Relaxed structures from a DFT study of O at the Σ11 (332)[1-10] symmetric tilt grain boundary in fcc Cu

They can include metastable forms and reference structures, such as a clean host or a free molecule. Learned potentials proposed many of the starting structures, and made any amorphous part.

A bicrystal and its third vector (Cu248O), relaxed in r2SCAN:
249
Lattice="10.1135 0 0 5.0567 11.8591 -0.0092 -0.0001 -0.0186 24.1617" pbc="T T T"
Cu 1.265 0.142 0.593
Cu 3.793 0.14 0.594
Cu 6.322 0.14 0.594
Cu 8.85 0.142 0.593
Cu 2.529 2.311 0.647
Cu 5.058 2.31 0.648
Cu 7.587 2.311 0.647
Cu 10.115 2.313 0.646
Cu 3.793 4.412 1.072
Cu 6.322 4.412 1.072
Cu 8.851 4.412 1.075
Cu 11.378 4.412 1.075
Cu 5.058 6.712 1.416
Cu 7.587 6.712 1.416
Cu 10.115 6.714 1.416
Cu 12.642 6.712 1.416
Cu 6.322 8.954 1.5
Cu 8.85 8.956 1.499
Cu 11.379 8.956 1.499
Cu 13.907 8.954 1.5
Cu 5.058 10.943 2.366
Cu 7.585 10.943 2.367
Cu 10.115 10.944 2.369
Cu 12.644 10.943 2.367
Cu 1.264 1.306 2.698
Cu 3.793 1.309 2.698
Cu 6.322 1.309 2.698
Cu 8.852 1.306 2.698
Cu 2.53 3.451 2.992
Cu 5.058 3.451 2.992
Cu 7.586 3.451 2.992
Cu 10.115 3.451 2.996
Cu 3.794 5.649 3.304
Cu 6.322 5.649 3.304
Cu 8.851 5.649 3.303
Cu 11.378 5.649 3.303
Cu 5.058 7.878 3.586
Cu 7.586 7.878 3.584
Cu 10.115 7.88 3.584
Cu 12.643 7.878 3.584
Cu 6.321 9.931 4.192
Cu 8.849 9.933 4.191
Cu 11.38 9.933 4.192
Cu 13.908 9.931 4.192
Cu 2.528 0.229 4.611
Cu 5.058 0.231 4.613
Cu 7.587 0.229 4.611
Cu 10.115 0.225 4.617
Cu 1.266 2.405 4.924
Cu 3.794 2.407 4.927
Cu 6.322 2.407 4.927
Cu 8.85 2.405 4.924
Cu 2.529 4.589 5.221
Cu 5.058 4.589 5.223
Cu 7.587 4.589 5.221
Cu 10.115 4.591 5.225
Cu 3.794 6.779 5.533
Cu 6.322 6.779 5.533
Cu 8.85 6.78 5.529
Cu 11.379 6.78 5.529
Cu 5.058 8.889 6.037
Cu 7.585 8.888 6.036
Cu 10.115 8.89 6.033
Cu 12.644 8.888 6.036
Cu 6.323 11.002 6.534
Cu 8.848 11.008 6.523
Cu 11.382 11.008 6.523
Cu 13.906 11.002 6.534
Cu 2.529 1.333 6.846
Cu 7.587 1.333 6.846
Cu 10.115 1.334 6.843
Cu 5.058 1.335 6.851
Cu 3.794 3.516 7.148
Cu 6.322 3.516 7.148
Cu 8.85 3.513 7.143
Cu 11.38 3.513 7.143
Cu 2.53 5.694 7.451
Cu 5.058 5.694 7.458
Cu 7.586 5.694 7.451
Cu 10.115 5.697 7.456
Cu 3.796 7.847 7.885
Cu 6.319 7.847 7.885
Cu 8.849 7.85 7.885
Cu 11.381 7.85 7.885
Cu 10.115 9.931 8.445
Cu 5.058 9.91 8.475
Cu 7.582 9.915 8.472
Cu 12.648 9.915 8.472
Cu 1.261 0.272 8.76
Cu 3.79 0.275 8.762
Cu 6.326 0.275 8.762
Cu 8.855 0.272 8.76
Cu 2.531 2.462 9.079
Cu 5.058 2.465 9.086
Cu 7.585 2.462 9.079
Cu 10.115 2.46 9.074
Cu 3.796 4.605 9.379
Cu 6.32 4.605 9.379
Cu 8.847 4.597 9.369
Cu 11.382 4.597 9.369
Cu 5.058 6.825 9.716
Cu 7.573 6.81 9.704
Cu 10.115 6.777 9.682
Cu 12.657 6.81 9.704
Cu 8.796 8.906 10.442
Cu 11.433 8.906 10.441
Cu 3.805 8.827 10.557
Cu 6.311 8.827 10.557
Cu 5.058 11.067 10.659
Cu 7.577 11.075 10.661
Cu 10.115 11.101 10.653
Cu 12.653 11.075 10.661
Cu 1.267 1.485 10.993
Cu 3.793 1.494 11.007
Cu 6.323 1.494 11.007
Cu 8.849 1.485 10.993
Cu 2.537 3.577 11.43
Cu 5.058 3.59 11.433
Cu 7.579 3.577 11.43
Cu 10.115 3.569 11.426
Cu 8.818 5.69 11.499
Cu 11.411 5.69 11.499
Cu 3.799 5.761 11.496
Cu 6.317 5.761 11.496
O 10.114 7.766 11.586
Cu 5.058 9.519 12.718
Cu 7.568 9.523 12.724
Cu 12.661 9.523 12.724
Cu 6.318 11.703 12.682
Cu 8.847 11.693 12.68
Cu 11.382 11.693 12.68
Cu 13.911 11.703 12.682
Cu 10.115 9.548 12.764
Cu 3.805 7.412 13.169
Cu 6.311 7.412 13.169
Cu 8.808 7.371 13.222
Cu 11.421 7.371 13.222
Cu 2.538 5.087 13.511
Cu 5.058 5.096 13.504
Cu 7.577 5.087 13.511
Cu 10.115 5.064 13.517
Cu 1.267 2.84 13.568
Cu 3.795 2.843 13.569
Cu 6.321 2.843 13.569
Cu 8.849 2.84 13.568
Cu 2.529 0.873 14.471
Cu 5.058 0.874 14.467
Cu 7.586 0.873 14.471
Cu 10.115 0.873 14.474
Cu 6.32 10.513 14.785
Cu 8.849 10.51 14.785
Cu 11.38 10.51 14.785
Cu 13.909 10.513 14.785
Cu 5.058 8.371 15.089
Cu 7.582 8.368 15.089
Cu 10.115 8.365 15.096
Cu 12.647 8.368 15.089
Cu 3.797 6.161 15.396
Cu 6.319 6.161 15.396
Cu 8.85 6.152 15.405
Cu 11.379 6.152 15.405
Cu 2.531 3.919 15.672
Cu 5.058 3.925 15.667
Cu 7.585 3.919 15.672
Cu 10.115 3.917 15.682
Cu 1.266 1.873 16.3
Cu 3.795 1.873 16.294
Cu 6.32 1.873 16.294
Cu 8.85 1.873 16.3
Cu 5.058 11.58 16.716
Cu 7.588 11.582 16.712
Cu 10.115 11.581 16.715
Cu 12.641 11.582 16.712
Cu 6.323 9.408 17.02
Cu 8.851 9.408 17.022
Cu 11.379 9.408 17.022
Cu 13.906 9.408 17.02
Cu 5.058 7.224 17.311
Cu 7.585 7.223 17.314
Cu 10.115 7.221 17.317
Cu 12.644 7.223 17.314
Cu 3.793 5.03 17.619
Cu 6.323 5.03 17.619
Cu 8.85 5.027 17.624
Cu 11.379 5.027 17.624
Cu 2.531 2.919 18.132
Cu 5.058 2.922 18.129
Cu 7.585 2.919 18.132
Cu 10.114 2.919 18.136
Cu 1.266 0.807 18.637
Cu 3.794 0.809 18.638
Cu 6.321 0.809 18.638
Cu 8.849 0.807 18.637
Cu 5.058 10.475 18.945
Cu 7.587 10.477 18.946
Cu 10.114 10.477 18.947
Cu 12.642 10.477 18.946
Cu 3.794 8.294 19.237
Cu 6.321 8.294 19.237
Cu 8.85 8.294 19.238
Cu 11.379 8.293 19.238
Cu 5.058 6.116 19.541
Cu 7.586 6.115 19.543
Cu 10.115 6.114 19.544
Cu 12.643 6.115 19.543
Cu 3.794 3.965 19.97
Cu 6.322 3.965 19.97
Cu 8.849 3.963 19.972
Cu 11.38 3.963 19.972
Cu 2.53 1.911 20.582
Cu 5.058 1.913 20.582
Cu 7.586 1.911 20.582
Cu 10.114 1.909 20.579
Cu 6.322 11.539 20.862
Cu 8.851 11.539 20.863
Cu 11.378 11.539 20.863
Cu 13.907 11.539 20.862
Cu 5.058 9.339 21.175
Cu 7.586 9.339 21.173
Cu 10.114 9.338 21.173
Cu 12.643 9.339 21.173
Cu 3.793 7.196 21.462
Cu 6.322 7.196 21.462
Cu 8.85 7.195 21.463
Cu 11.379 7.195 21.463
Cu 2.53 4.975 21.795
Cu 5.058 4.976 21.795
Cu 7.586 4.975 21.795
Cu 10.115 4.974 21.793
Cu 2.53 0.745 22.748
Cu 5.058 0.748 22.749
Cu 7.586 0.745 22.748
Cu 10.114 0.746 22.749
Cu 3.794 2.989 22.667
Cu 6.321 2.989 22.667
Cu 8.85 2.988 22.662
Cu 11.379 2.988 22.662
Cu 6.323 10.302 23.094
Cu 8.85 10.301 23.092
Cu 11.378 10.301 23.092
Cu 13.906 10.302 23.094
Cu 5.058 8.202 23.516
Cu 7.586 8.201 23.517
Cu 10.115 8.201 23.517
Cu 12.643 8.201 23.517
Cu 3.793 6.033 23.569
Cu 6.322 6.033 23.569
Cu 8.851 6.03 23.569
Cu 11.378 6.03 23.569
